Relaxed surfaces of Hf3Ge (P42/n)

Miller indices refer to the conventional cell with roughly a = 10.9 Å, c = 5.4 Å. A slab's termination, or an adsorbate's site, needn't be the most stable one. Unless it was free, the lattice is the bulk crystal's, which may come from another functional.

A (110) slab (16 Ge and 48 Hf atoms), relaxed in r2SCAN:
64
Lattice="5.4169 0 0 0 15.4657 0 0 0 28.8789" pbc="T T F"
Hf 4.137 3.597 7.797
Ge 0.147 5.894 7.823
Hf 1.28 11.329 7.797
Ge 5.27 13.627 7.823
Hf 2.855 6.42 7.877
Hf 2.562 14.153 7.877
Hf 0.09 0.891 8.133
Hf 5.327 8.623 8.133
Ge 2.818 1.312 8.447
Ge 2.599 9.045 8.447
Hf 1.431 3.73 9.137
Hf 3.986 11.462 9.137
Hf 1.298 6.998 10.311
Hf 4.119 14.731 10.311
Hf 4.134 5.304 10.406
Hf 1.283 13.037 10.406
Hf 4.247 2.414 10.712
Hf 1.17 10.147 10.712
Hf 1.405 0.756 10.825
Hf 4.012 8.489 10.825
Hf 1.485 4.053 12.062
Hf 3.932 11.786 12.062
Ge 2.85 6.49 12.548
Ge 2.567 14.223 12.548
Hf 0.112 6.864 13.147
Hf 5.305 14.597 13.147
Ge 0.198 1.889 13.173
Ge 5.219 9.622 13.173
Hf 2.865 1.309 13.567
Hf 4.094 4.137 13.632
Hf 2.552 9.042 13.567
Hf 1.323 11.87 13.632
Hf 1.323 3.596 15.247
Hf 4.094 11.329 15.247
Hf 2.552 6.424 15.312
Hf 2.865 14.157 15.312
Hf 5.305 0.869 15.732
Ge 5.219 5.844 15.705
Hf 0.112 8.601 15.732
Ge 0.198 13.577 15.705
Ge 2.567 1.242 16.331
Ge 2.85 8.975 16.331
Hf 3.932 3.68 16.817
Hf 1.485 11.413 16.817
Hf 4.012 6.976 18.053
Hf 1.405 14.709 18.053
Hf 1.17 5.319 18.167
Hf 4.247 13.052 18.167
Hf 1.283 2.429 18.473
Hf 4.134 10.162 18.473
Hf 4.119 0.735 18.568
Hf 1.298 8.468 18.568
Hf 3.986 4.003 19.742
Hf 1.431 11.736 19.742
Ge 2.599 6.421 20.432
Ge 2.818 14.154 20.432
Hf 5.327 6.842 20.746
Hf 0.09 14.575 20.746
Hf 2.562 1.313 21.002
Hf 2.855 9.046 21.002
Ge 5.27 1.839 21.055
Hf 1.28 4.136 21.082
Ge 0.147 9.572 21.055
Hf 4.137 11.869 21.082

A (100) slab (8 Ge and 24 Hf atoms), relaxed in r2SCAN:
32
Lattice="5.4169 0 0 0 10.9359 0 0 0 25.3317" pbc="T T F"
Ge 5.328 10.446 7.539
Hf 2.691 9.892 7.621
Hf 1.053 3.621 8.346
Hf 3.996 1.818 8.494
Hf 0.139 7.982 8.817
Hf 4.007 5.117 9.192
Ge 2.85 7.712 9.213
Hf 1.34 0.701 9.62
Hf 4.069 10.193 10.309
Ge 2.543 3.147 10.497
Hf 1.317 5.774 10.541
Hf 5.263 3.013 11.087
Hf 1.432 9.054 11.467
Hf 4.252 7.066 11.649
Ge 0.183 0.479 12.264
Hf 2.859 1.151 12.4
Hf 2.859 4.317 12.932
Ge 0.183 4.989 13.068
Hf 4.252 9.338 13.682
Hf 1.432 7.35 13.864
Hf 5.263 2.455 14.244
Ge 2.543 2.321 14.835
Hf 1.317 10.63 14.791
Hf 4.069 6.211 15.023
Hf 1.34 4.767 15.712
Hf 4.007 0.351 16.14
Ge 2.85 8.692 16.119
Hf 0.139 8.422 16.515
Hf 3.996 3.65 16.837
Hf 1.053 1.847 16.985
Hf 2.691 6.512 17.71
Ge 5.328 5.958 17.792

A (120) slab (24 Ge and 72 Hf atoms), relaxed in r2SCAN:
96
Lattice="5.4169 0 0 0 24.4534 0 0 0 28.9014" pbc="T T F"
Ge 2.759 17.239 7.701
Hf 1.261 19.584 7.67
Hf 4.08 9.598 8.003
Ge 5.288 13.948 8.098
Hf 2.707 0.082 8.242
Hf 0.019 16.738 8.324
Ge 0.016 0.534 8.367
Hf 4.119 2.953 8.413
Hf 4.17 6.577 8.365
Hf 1.406 8.155 8.381
Hf 2.567 14.585 8.547
Hf 1.137 11.428 8.589
Ge 2.564 21.833 8.645
Hf 5.27 22.227 8.594
Hf 4.041 19.46 9.135
Hf 1.756 5.109 9.206
Hf 4.023 12.206 9.971
Hf 1.411 2.392 10.21
Ge 2.558 9.91 10.316
Hf 2.576 17.093 10.472
Hf 1.307 20.101 10.608
Ge 0.244 6.807 10.694
Hf 1.314 23.667 10.739
Hf 4.023 0.879 10.764
Hf 5.304 9.527 10.815
Hf 0.152 14.912 10.769
Hf 4.285 4.305 10.912
Ge 5.25 17.652 10.918
Hf 2.932 7.299 11.097
Ge 2.895 14.471 11.298
Hf 3.823 22.152 11.378
Hf 1.373 12.213 11.616
Hf 1.389 4.923 12.475
Hf 3.88 19.428 12.551
Ge 2.886 2.642 12.684
Hf 2.875 9.823 13.038
Ge 5.209 23.9 13.016
Hf 4.212 12.814 13.111
Hf 0.136 2.194 13.217
Hf 4.09 16.257 13.185
Hf 1.358 17.892 13.185
Hf 1.236 21.425 13.269
Hf 5.277 7.614 13.352
Ge 0.197 10.366 13.455
Hf 2.534 24.424 13.466
Hf 1.493 14.76 13.763
Ge 2.537 7.177 13.864
Hf 4.046 4.899 14.142
Hf 4.046 22 14.759
Ge 2.537 19.722 15.037
Hf 1.493 12.139 15.138
Hf 2.534 2.474 15.435
Ge 0.197 16.533 15.447
Hf 5.277 19.285 15.549
Hf 1.236 5.474 15.632
Hf 0.136 0.251 15.685
Hf 1.358 9.007 15.716
Hf 4.09 10.642 15.716
Hf 4.212 14.085 15.79
Ge 5.209 2.998 15.885
Hf 2.875 17.076 15.863
Ge 2.886 24.256 16.217
Hf 3.88 7.47 16.351
Hf 1.389 21.975 16.426
Hf 1.373 14.685 17.286
Hf 3.823 4.747 17.523
Ge 2.895 12.427 17.603
Hf 2.932 19.6 17.804
Ge 5.25 9.247 17.984
Hf 4.285 22.594 17.989
Hf 4.023 1.567 18.137
Hf 0.152 11.987 18.133
Hf 5.304 17.372 18.086
Hf 1.314 3.231 18.163
Ge 0.244 20.092 18.208
Hf 1.307 6.797 18.294
Hf 2.576 9.806 18.43
Ge 2.558 16.989 18.585
Hf 1.411 0.054 18.692
Hf 4.023 14.693 18.93
Hf 1.756 21.79 19.696
Hf 4.041 7.439 19.767
Hf 5.27 4.671 20.308
Ge 2.564 5.065 20.256
Hf 1.137 15.471 20.313
Hf 2.567 12.313 20.354
Ge 0.016 1.911 20.534
Hf 1.406 18.744 20.521
Hf 4.17 20.322 20.537
Hf 4.119 23.945 20.489
Hf 0.019 10.16 20.577
Hf 2.707 2.363 20.659
Ge 5.288 12.951 20.803
Hf 4.08 17.301 20.899
Hf 1.261 7.315 21.231
Ge 2.759 9.66 21.2

A (001) slab (16 Ge and 48 Hf atoms), relaxed in r2SCAN:
64
Lattice="10.9359 0 0 0 10.9359 0 0 0 26.2228" pbc="T T F"
Ge 3.067 0.505 7.502
Ge 2.401 4.963 7.502
Hf 1.298 2.52 8.056
Hf 4.17 2.948 8.056
Hf 0.424 6.174 8.979
Hf 5.044 10.23 8.979
Hf 10.059 0.533 9.093
Hf 6.345 4.935 9.093
Hf 3.52 6.945 9.116
Hf 1.948 9.459 9.116
Hf 7.079 1.801 9.392
Hf 9.325 3.667 9.392
Ge 6.053 7.75 9.981
Ge 10.351 8.654 9.981
Hf 3.028 1.173 10.334
Hf 2.44 4.294 10.334
Hf 8.495 6.587 10.546
Hf 7.909 9.817 10.546
Ge 0.522 2.288 10.681
Ge 4.946 3.18 10.681
Hf 1.547 7.295 11.475
Hf 3.921 9.109 11.475
Hf 4.768 5.858 11.658
Hf 0.7 10.546 11.658
Hf 5.811 0.71 11.765
Hf 9.112 1.549 11.819
Hf 7.292 3.918 11.819
Hf 10.593 4.758 11.765
Hf 6.695 7.916 12.896
Hf 9.709 8.488 12.896
Ge 3.161 0.46 12.955
Ge 2.307 5.008 12.955
Hf 1.227 2.448 13.327
Hf 4.241 3.02 13.327
Ge 8.629 5.928 13.268
Ge 7.775 10.476 13.268
Hf 3.644 7.017 14.404
Hf 1.824 9.386 14.404
Hf 0.343 6.178 14.458
Hf 5.125 10.226 14.458
Hf 10.236 0.39 14.565
Hf 6.168 5.078 14.565
Hf 7.015 1.827 14.748
Hf 9.389 3.641 14.748
Ge 5.99 7.755 15.542
Ge 10.414 8.648 15.542
Hf 3.027 1.119 15.677
Hf 2.441 4.349 15.677
Hf 8.495 6.641 15.889
Hf 7.908 9.762 15.889
Ge 0.585 2.282 16.241
Ge 4.883 3.186 16.241
Hf 1.611 7.269 16.831
Hf 3.857 9.135 16.831
Hf 8.988 1.477 17.106
Hf 7.416 3.991 17.106
Hf 4.591 6.001 17.13
Hf 0.877 10.403 17.13
Hf 5.892 0.706 17.244
Hf 10.512 4.762 17.244
Hf 6.766 7.988 18.167
Hf 9.638 8.416 18.167
Ge 8.535 5.973 18.721
Ge 7.869 10.431 18.721

A (210) slab (24 Ge and 72 Hf atoms), relaxed in r2SCAN:
96
Lattice="5.4169 0 0 0 24.4534 0 0 0 31.5452" pbc="T T F"
Hf 5.301 21.061 7.802
Ge 2.553 21.222 8.138
Hf 1.309 23.678 8.21
Ge 5.258 1.423 8.909
Hf 4.337 17.222 9.136
Hf 2.548 1.927 9.172
Hf 1.392 18.868 9.255
Hf 4.054 23.372 9.501
Hf 0.056 3.968 10.014
Hf 1.426 15.692 10.043
Ge 0.139 13.245 10.152
Hf 4.061 20.1 10.244
Ge 2.788 4.317 10.423
Hf 4.141 6.691 10.513
Hf 2.777 12.627 10.48
Hf 1.145 21.69 10.621
Hf 1.229 0.096 11.238
Ge 0.17 8.875 11.243
Hf 2.876 9.496 11.342
Ge 2.871 17.74 11.297
Hf 4.068 15.151 11.523
Hf 4.13 1.771 11.633
Hf 1.401 6.409 11.819
Hf 0.149 17.879 11.898
Hf 5.295 11.449 12.206
Hf 3.953 22.902 12.42
Hf 1.402 3.041 12.538
Hf 1.308 14.191 12.796
Ge 5.227 20.49 12.845
Hf 4.232 4.68 12.925
Ge 2.543 11.641 13.006
Hf 2.558 19.824 13.039
Hf 4.188 7.567 13.502
Ge 2.566 0.613 13.605
Hf 1.345 9.179 13.927
Hf 2.54 16.81 13.87
Hf 1.336 22.494 13.946
Ge 5.209 16.146 14.022
Hf 5.308 0.774 14.283
Hf 3.905 13.73 14.337
Hf 1.484 5.828 14.692
Hf 4.05 10.454 14.934
Hf 0.132 18.75 14.975
Ge 0.2 3.416 15.111
Hf 2.869 2.742 15.322
Hf 4.095 21.484 15.314
Hf 1.223 12.014 15.435
Ge 2.873 18.911 15.651
Ge 2.873 7.988 15.894
Hf 1.223 14.885 16.11
Hf 4.095 5.415 16.231
Hf 2.869 24.156 16.223
Ge 0.2 23.483 16.434
Hf 0.132 8.149 16.57
Hf 4.05 16.445 16.611
Hf 1.484 21.071 16.853
Hf 3.905 13.169 17.208
Hf 5.308 1.671 17.262
Ge 5.209 10.753 17.523
Hf 1.336 4.405 17.599
Hf 1.345 17.719 17.618
Hf 2.54 10.088 17.675
Ge 2.566 1.832 17.94
Hf 4.188 19.332 18.044
Hf 2.558 7.075 18.506
Ge 2.543 15.257 18.539
Hf 4.232 22.218 18.62
Ge 5.227 6.408 18.7
Hf 1.308 12.708 18.749
Hf 1.402 23.857 19.007
Hf 3.953 3.996 19.125
Hf 5.295 15.45 19.339
Hf 0.149 9.02 19.647
Hf 1.401 20.49 19.727
Hf 4.13 0.674 19.912
Hf 4.068 11.747 20.022
Ge 2.871 9.159 20.248
Hf 2.876 17.403 20.203
Hf 1.229 2.349 20.307
Ge 0.17 18.024 20.303
Hf 1.145 5.209 20.924
Hf 4.141 20.207 21.032
Hf 2.777 14.272 21.065
Ge 2.788 22.582 21.122
Hf 4.061 6.798 21.302
Ge 0.139 13.654 21.393
Hf 1.426 11.206 21.502
Hf 0.056 22.931 21.531
Hf 4.054 3.527 22.044
Hf 1.392 8.031 22.29
Hf 2.548 0.519 22.373
Hf 4.337 9.676 22.409
Ge 5.258 1.022 22.636
Hf 1.309 3.221 23.336
Ge 2.553 5.677 23.407
Hf 5.301 5.838 23.743

A (101) slab (24 Ge and 72 Hf atoms), relaxed in r2SCAN:
96
Lattice="10.9359 0 0 0 12.2039 0 0 0 29.0131" pbc="T T F"
Ge 2.346 0.849 7.482
Hf 7.294 9.506 7.766
Hf 7.993 6.278 7.88
Hf 1.898 3.478 8.081
Hf 4.834 2.149 8.33
Ge 10.507 5.261 8.267
Hf 4.271 11.246 8.312
Hf 10.151 8.219 8.356
Hf 1.303 10.74 8.621
Hf 10.644 1.144 8.724
Ge 6.057 4.555 8.673
Hf 5.203 7.274 8.784
Hf 8.563 3.379 9.039
Hf 7.366 0.37 9.138
Ge 3.153 8.983 9.411
Hf 1.719 6.474 9.546
Ge 7.799 7.982 9.859
Hf 9.106 10.464 10.138
Hf 2.482 1.426 10.265
Hf 3.74 4.44 10.302
Hf 5.858 9.78 10.446
Ge 4.99 0.274 10.543
Hf 0.397 3.662 10.537
Hf 9.795 6.364 10.85
Ge 0.518 11.732 10.938
Hf 6.261 2.651 10.964
Hf 0.682 8.808 10.99
Hf 6.664 5.848 11.118
Hf 9.349 1.298 11.453
Hf 3.951 7.456 11.642
Hf 3.024 10.807 11.602
Ge 8.667 3.976 11.69
Hf 7.04 11.918 12.407
Ge 2.302 3.231 12.486
Hf 7.913 8.579 12.538
Hf 1.594 5.913 12.634
Hf 4.29 1.353 13.029
Hf 10.208 10.627 13.137
Hf 4.747 4.536 13.164
Hf 1.207 0.824 13.284
Ge 10.435 7.75 13.267
Hf 10.562 3.513 13.614
Ge 5.964 6.951 13.649
Hf 5.086 9.647 13.627
Hf 8.502 5.791 13.83
Hf 7.313 2.764 13.885
Hf 1.843 8.968 14.112
Ge 3.186 11.44 14.419
Ge 7.75 10.382 14.594
Hf 9.093 0.649 14.901
Hf 3.623 6.853 15.128
Hf 2.434 3.826 15.183
Ge 4.972 2.666 15.364
Hf 0.374 6.105 15.399
Hf 5.85 12.174 15.386
Ge 0.501 1.867 15.746
Hf 9.729 8.793 15.729
Hf 6.189 5.081 15.849
Hf 0.728 11.194 15.876
Hf 6.646 8.264 15.984
Hf 9.342 3.704 16.379
Hf 3.023 1.039 16.475
Ge 8.633 6.386 16.528
Hf 3.896 9.904 16.606
Ge 2.269 5.641 17.323
Hf 6.985 2.162 17.371
Hf 7.912 11.014 17.411
Hf 1.586 8.319 17.56
Hf 4.272 3.77 17.895
Hf 10.254 0.809 18.023
Hf 4.675 6.966 18.05
Ge 10.418 10.09 18.075
Hf 1.141 3.253 18.163
Hf 10.538 5.956 18.476
Ge 5.946 9.344 18.47
Hf 5.078 12.041 18.567
Hf 7.196 5.178 18.711
Hf 8.454 8.191 18.748
Hf 1.83 11.357 18.875
Ge 3.137 1.636 19.154
Hf 9.216 3.143 19.467
Ge 7.783 0.634 19.602
Hf 3.57 9.248 19.875
Hf 2.373 6.239 19.974
Hf 5.733 2.344 20.229
Ge 4.879 5.062 20.34
Hf 0.292 8.473 20.289
Hf 9.633 11.081 20.392
Hf 0.785 1.398 20.657
Ge 0.429 4.356 20.746
Hf 6.102 7.468 20.683
Hf 6.665 10.576 20.701
Hf 9.038 6.14 20.932
Hf 2.943 3.339 21.133
Hf 3.642 0.111 21.247
Ge 8.59 8.768 21.531

A (130) slab (24 Ge and 72 Hf atoms), relaxed in r2SCAN:
96
Lattice="5.4169 0 0 0 34.5823 0 0 0 27.1781" pbc="T T F"
Hf 1.315 28.047 7.837
Hf 4.342 29.799 8.17
Hf 3.993 26.702 8.421
Hf 1.228 25.121 8.641
Hf 2.677 1.383 9.229
Hf 1.31 21.639 9.18
Ge 0.041 1.936 9.308
Hf 2.718 18.786 9.39
Hf 1.363 30.971 9.397
Hf 4.19 13.833 9.483
Ge 5.409 19.241 9.456
Hf 3.671 23.832 9.652
Ge 2.677 11.531 9.818
Hf 5.233 33.799 9.846
Hf 0.175 16.552 10.064
Ge 2.829 28.731 10.081
Ge 2.519 33.425 10.141
Ge 2.882 16.175 10.188
Hf 5.414 11.112 10.499
Ge 0.127 8.32 10.587
Hf 0.098 28.434 10.613
Hf 1.369 3.872 10.909
Ge 5.159 25.731 10.907
Hf 4.047 31.209 10.897
Hf 2.855 9.002 10.966
Hf 1.409 13.899 10.97
Hf 4.014 21.322 11.053
Hf 2.47 26.268 11.234
Hf 4.245 5.889 11.324
Hf 1.159 23.313 11.48
Hf 4.029 2.462 11.646
Hf 1.401 19.907 11.774
Hf 1.305 0.909 11.874
Hf 4.107 18.263 11.986
Hf 4.149 14.731 12.347
Hf 1.128 32.072 12.291
Hf 1.388 6.788 12.609
Hf 2.885 11.727 12.59
Hf 3.922 34.027 12.686
Hf 1.621 16.84 12.844
Hf 2.517 29.075 12.763
Hf 4.03 24.138 12.945
Ge 0.21 12.324 12.971
Hf 5.294 9.589 13.132
Ge 5.193 29.68 13.075
Ge 2.843 4.535 13.216
Hf 0.108 26.915 13.443
Ge 2.549 21.913 13.474
Hf 0.108 4.209 13.735
Ge 2.549 9.211 13.704
Hf 5.294 21.535 14.046
Ge 2.843 26.589 13.962
Ge 5.193 1.444 14.103
Hf 4.03 6.986 14.233
Ge 0.21 18.801 14.207
Hf 1.621 14.284 14.334
Hf 2.517 2.049 14.415
Hf 3.922 31.679 14.492
Hf 2.885 19.397 14.588
Hf 1.388 24.336 14.569
Hf 4.149 16.394 14.831
Hf 1.128 33.635 14.887
Hf 4.107 12.861 15.192
Hf 1.305 30.215 15.304
Hf 1.401 11.217 15.404
Hf 4.029 28.662 15.532
Hf 1.159 7.811 15.698
Hf 2.47 4.856 15.944
Hf 4.245 25.235 15.854
Hf 4.014 9.802 16.125
Hf 1.409 17.225 16.208
Hf 2.855 22.122 16.212
Ge 5.159 5.393 16.271
Hf 1.369 27.252 16.269
Hf 4.047 34.497 16.282
Hf 0.098 2.69 16.565
Ge 0.127 22.804 16.591
Hf 5.414 20.012 16.679
Ge 2.882 14.949 16.99
Ge 2.519 32.281 17.037
Ge 2.829 2.393 17.097
Hf 0.175 14.573 17.114
Hf 5.233 31.908 17.332
Ge 2.677 19.593 17.36
Hf 3.671 7.292 17.526
Ge 5.409 11.883 17.722
Hf 4.19 17.291 17.695
Hf 1.363 0.153 17.781
Hf 2.718 12.338 17.788
Ge 0.041 29.188 17.87
Hf 2.677 29.741 17.949
Hf 1.31 9.485 17.998
Hf 1.228 6.003 18.537
Hf 3.993 4.422 18.757
Hf 4.342 1.325 19.008
Hf 1.315 3.077 19.341

A (111) slab (24 Ge and 72 Hf atoms), relaxed in r2SCAN:
96
Lattice="12.2039 0 0 2.4043 11.9647 0 0 0 28.0017" pbc="T T F"
Ge 11.972 2.156 7.855
Hf 11.653 4.959 7.87
Hf 8.72 6.062 8.109
Hf 4.198 7.952 8.067
Ge 6.967 8.164 8.157
Hf 2.416 3.008 8.305
Ge 4.175 5.111 8.261
Hf 3.725 11.86 8.299
Ge 11.422 10.876 8.528
Hf 11.072 8.015 8.591
Hf 8.741 10.272 8.825
Hf 4.648 0.768 8.865
Hf 9.605 3.223 8.872
Hf 13.862 9.593 9.01
Hf 6.326 3.586 9.171
Hf 1.744 6.112 9.306
Hf 10.84 0.523 9.875
Hf 7.65 0.898 10.011
Hf 5.662 9.856 9.988
Hf 5.828 6.445 10.139
Hf 12.58 3.41 10.436
Ge 8.233 5.054 10.542
Hf 8.54 7.983 10.549
Hf 10.886 5.823 10.683
Hf 2.561 1.086 10.791
Hf 3.617 4.097 10.899
Ge 12.722 7.99 10.918
Ge 3.171 10.972 10.861
Hf 3.427 8.124 11.067
Hf 10.766 9.975 11.137
Ge 5.324 1.899 11.243
Hf 7.761 11.12 11.599
Hf 9.448 2.962 11.976
Ge 9.516 0.236 12.291
Hf 6.384 4.132 12.411
Hf 1.585 5.952 12.43
Ge 4.454 6.108 12.639
Hf 13.572 9.963 12.648
Hf 12.239 1.055 12.703
Ge 1.837 3.117 12.768
Hf 6.292 8.25 12.93
Hf 8.678 6.073 13.043
Ge 8.959 8.966 13.078
Hf 4.672 10.711 13.173
Hf 7.162 1.199 13.313
Hf 11.375 7.652 13.389
Hf 3.953 1.556 13.632
Hf 11.548 4.207 13.624
Hf 3.242 7.907 14.378
Hf 10.838 10.558 14.369
Hf 3.415 4.462 14.613
Hf 7.629 10.915 14.689
Hf 10.118 1.403 14.828
Ge 5.832 3.148 14.923
Hf 6.113 6.041 14.959
Hf 8.498 3.864 15.072
Ge 12.954 8.997 15.234
Hf 2.551 11.059 15.299
Hf 1.219 2.151 15.354
Ge 10.337 6.006 15.363
Hf 13.205 6.162 15.572
Hf 8.406 7.982 15.591
Ge 5.274 11.878 15.711
Hf 5.343 9.152 16.026
Hf 7.03 0.994 16.402
Ge 9.467 10.215 16.758
Hf 4.025 2.139 16.864
Hf 11.363 3.99 16.935
Ge 11.62 1.142 17.141
Ge 2.069 4.124 17.084
Hf 11.174 8.017 17.103
Hf 12.229 11.028 17.21
Hf 3.904 6.291 17.319
Hf 6.251 4.131 17.453
Ge 6.558 7.06 17.46
Hf 2.211 8.704 17.566
Hf 8.963 5.669 17.862
Hf 9.129 2.258 18.013
Hf 7.14 11.216 17.991
Hf 3.951 11.591 18.127
Hf 13.046 6.002 18.696
Hf 8.464 8.528 18.831
Hf 0.929 2.521 18.992
Hf 5.186 8.891 19.13
Hf 10.143 11.346 19.136
Hf 6.05 1.842 19.177
Hf 3.718 4.099 19.41
Ge 3.368 1.238 19.473
Hf 11.065 0.254 19.703
Ge 10.615 7.003 19.74
Hf 12.374 9.106 19.696
Ge 7.823 3.95 19.845
Hf 10.592 4.162 19.934
Hf 6.07 6.052 19.893
Hf 3.137 7.155 20.132
Ge 2.819 9.958 20.146

A (211) slab (24 Ge and 72 Hf atoms), relaxed in r2SCAN:
96
Lattice="12.2039 0 0 -4.8087 14.6233 0 0 0 26.5644" pbc="T T F"
Ge 4.503 11.914 7.517
Hf -3.21 12.79 8.005
Hf 2.842 9.876 8.104
Hf 6.933 10.865 8.541
Ge 11.358 2.118 8.566
Hf -0.051 11.926 8.633
Hf 2.37 6.891 8.779
Hf 5.886 13.898 8.835
Ge -0.32 6.098 9.049
Ge 8.096 8.41 8.998
Hf 5.221 8.194 9.144
Hf 1.439 0.768 9.195
Hf 2.659 13.258 9.151
Hf 0.269 8.748 9.298
Hf 4.765 0.358 9.359
Hf 8.825 1.506 9.354
Hf 10.006 4.221 9.916
Hf -2.451 10.503 9.906
Hf 0.937 3.798 10.02
Hf 6.271 3.188 10.086
Hf 7.337 6.084 10.226
Ge 3.434 2.572 10.286
Hf 4.679 11.137 10.278
Ge -1.929 13.215 10.32
Ge 1.794 10.872 10.351
Hf 3.944 5.395 10.715
Hf -2.141 7.413 10.706
Hf 7.612 12.756 10.848
Ge 6.879 0.618 11.085
Hf 3.056 8.58 11.222
Hf 11.448 1.371 11.348
Hf 7.07 9.6 11.376
Hf 1.001 6.466 11.588
Hf 0.503 13.005 11.575
Hf 4.511 13.991 11.774
Ge 5.543 7.348 11.862
Hf 2.327 0.574 12.132
Hf 8.423 2.635 12.221
Hf -0.054 9.78 12.172
Ge 8.995 5.424 12.314
Hf 5.022 1.887 12.654
Hf -0.847 4.107 12.718
Ge -2.711 9.279 12.663
Ge 5.749 11.683 12.735
Hf 2.353 3.722 12.829
Hf 6.245 4.732 12.831
Hf 2.866 11.395 12.784
Hf -2.222 11.976 12.85
Hf 3.737 6.425 13.733
Hf 7.628 7.435 13.735
Hf 7.395 13.803 13.715
Hf -1.375 7.049 13.846
Ge -0.576 14.096 13.829
Hf 2.307 14.385 13.781
Ge 0.489 1.878 13.901
Hf 4.959 9.269 13.91
Ge 0.987 5.733 14.251
Hf 1.559 8.522 14.343
Hf 10.036 1.376 14.393
Hf 7.654 10.583 14.432
Ge 4.439 3.808 14.702
Hf 0.662 11.789 14.79
Hf 8.981 4.691 14.977
Hf 4.67 12.775 14.989
Hf 2.912 1.557 15.189
Hf -1.466 9.785 15.217
Hf 6.926 2.576 15.342
Ge 3.103 10.538 15.48
Hf -2.439 13.024 15.716
Hf 6.037 5.762 15.849
Hf -0.081 3.744 15.858
Ge 8.188 0.285 16.213
Ge 7.102 12.564 16.244
Hf 5.303 0.02 16.286
Hf 2.644 5.072 16.338
Ge 6.547 8.584 16.278
Hf 9.045 7.358 16.545
Hf 3.711 7.968 16.478
Hf -0.025 6.936 16.648
Hf 0.229 0.654 16.658
Hf 1.157 9.651 17.21
Hf 5.217 10.798 17.205
Hf 9.713 2.408 17.267
Hf 4.761 2.963 17.421
Hf 8.543 10.389 17.369
Hf 2.514 12.522 17.414
Ge 10.302 5.058 17.515
Ge 1.886 2.747 17.567
Hf -0.713 11.882 17.729
Hf 7.612 4.266 17.786
Hf 5.224 13.853 17.931
Hf 3.049 0.291 18.023
Ge -1.376 9.038 17.999
Hf 7.14 1.281 18.461
Hf -3.821 12.99 18.56
Ge 0.67 13.865 19.047

A (310) slab (24 Ge and 72 Hf atoms), relaxed in r2SCAN:
96
Lattice="5.4169 0 0 0 34.5823 0 0 0 25.7279" pbc="T T F"
Hf 0.118 12.239 7.717
Hf 5.299 29.531 7.717
Ge 2.866 12.311 8.073
Ge 2.551 29.602 8.073
Hf 1.068 8.121 8.48
Hf 4.114 14.741 8.508
Hf 4.349 25.412 8.48
Hf 1.302 32.032 8.508
Hf 4.024 9.794 8.819
Hf 1.393 27.085 8.819
Ge 5.258 3.978 9.018
Ge 0.159 21.269 9.018
Hf 3.998 6.459 9.18
Hf 1.418 23.75 9.18
Hf 2.625 3.302 9.283
Hf 2.791 20.593 9.283
Ge 0.175 16.78 9.565
Ge 5.242 34.072 9.565
Hf 2.549 0.1 9.743
Hf 2.868 17.391 9.743
Hf 1.378 14.246 9.762
Hf 4.039 31.537 9.762
Hf 1.349 10.849 9.947
Hf 4.067 28.14 9.947
Hf 1.353 5.735 10.562
Hf 4.272 12.425 10.592
Hf 4.064 23.026 10.562
Hf 1.145 29.716 10.592
Ge 2.555 8.35 10.668
Ge 2.862 25.642 10.668
Hf 0.098 1.918 10.83
Hf 5.318 19.209 10.83
Hf 5.278 8.412 11.277
Hf 0.139 25.703 11.277
Hf 4.179 15.199 11.613
Hf 1.238 32.49 11.613
Ge 2.857 2.001 11.668
Hf 4.101 4.589 11.722
Ge 2.56 19.292 11.668
Hf 1.315 21.88 11.722
Hf 1.338 16.735 12.294
Hf 4.079 34.026 12.294
Hf 2.884 10.219 12.646
Ge 0.21 10.897 12.579
Hf 1.476 13.366 12.556
Hf 2.533 27.51 12.646
Ge 5.207 28.188 12.579
Hf 3.941 30.657 12.556
Ge 0.21 6.394 13.148
Hf 2.884 7.072 13.082
Ge 5.207 23.685 13.148
Hf 2.533 24.363 13.082
Hf 1.476 3.925 13.172
Hf 3.941 21.216 13.172
Hf 1.338 0.557 13.434
Hf 4.079 17.848 13.434
Hf 4.101 12.702 14.006
Hf 1.315 29.993 14.006
Hf 4.179 2.092 14.115
Ge 2.857 15.29 14.06
Hf 1.238 19.383 14.115
Ge 2.56 32.581 14.06
Hf 5.278 8.879 14.451
Hf 0.139 26.17 14.451
Hf 0.098 15.373 14.898
Hf 5.318 32.664 14.898
Hf 4.272 4.866 15.136
Ge 2.555 8.941 15.06
Hf 1.145 22.158 15.136
Ge 2.862 26.232 15.06
Hf 1.353 11.556 15.166
Hf 4.064 28.848 15.166
Hf 1.349 6.442 15.781
Hf 4.067 23.733 15.781
Hf 1.378 3.045 15.966
Hf 2.549 17.191 15.985
Hf 4.039 20.337 15.966
Hf 2.868 34.482 15.985
Ge 0.175 0.511 16.163
Ge 5.242 17.802 16.163
Hf 2.625 13.989 16.445
Hf 2.791 31.28 16.445
Hf 3.998 10.832 16.548
Hf 1.418 28.123 16.548
Ge 5.258 13.313 16.71
Ge 0.159 30.604 16.71
Hf 4.024 7.497 16.909
Hf 1.393 24.788 16.909
Hf 4.114 2.55 17.22
Hf 1.068 9.17 17.247
Hf 1.302 19.841 17.22
Hf 4.349 26.461 17.247
Ge 2.866 4.98 17.655
Ge 2.551 22.271 17.655
Hf 0.118 5.052 18.011
Hf 5.299 22.343 18.011
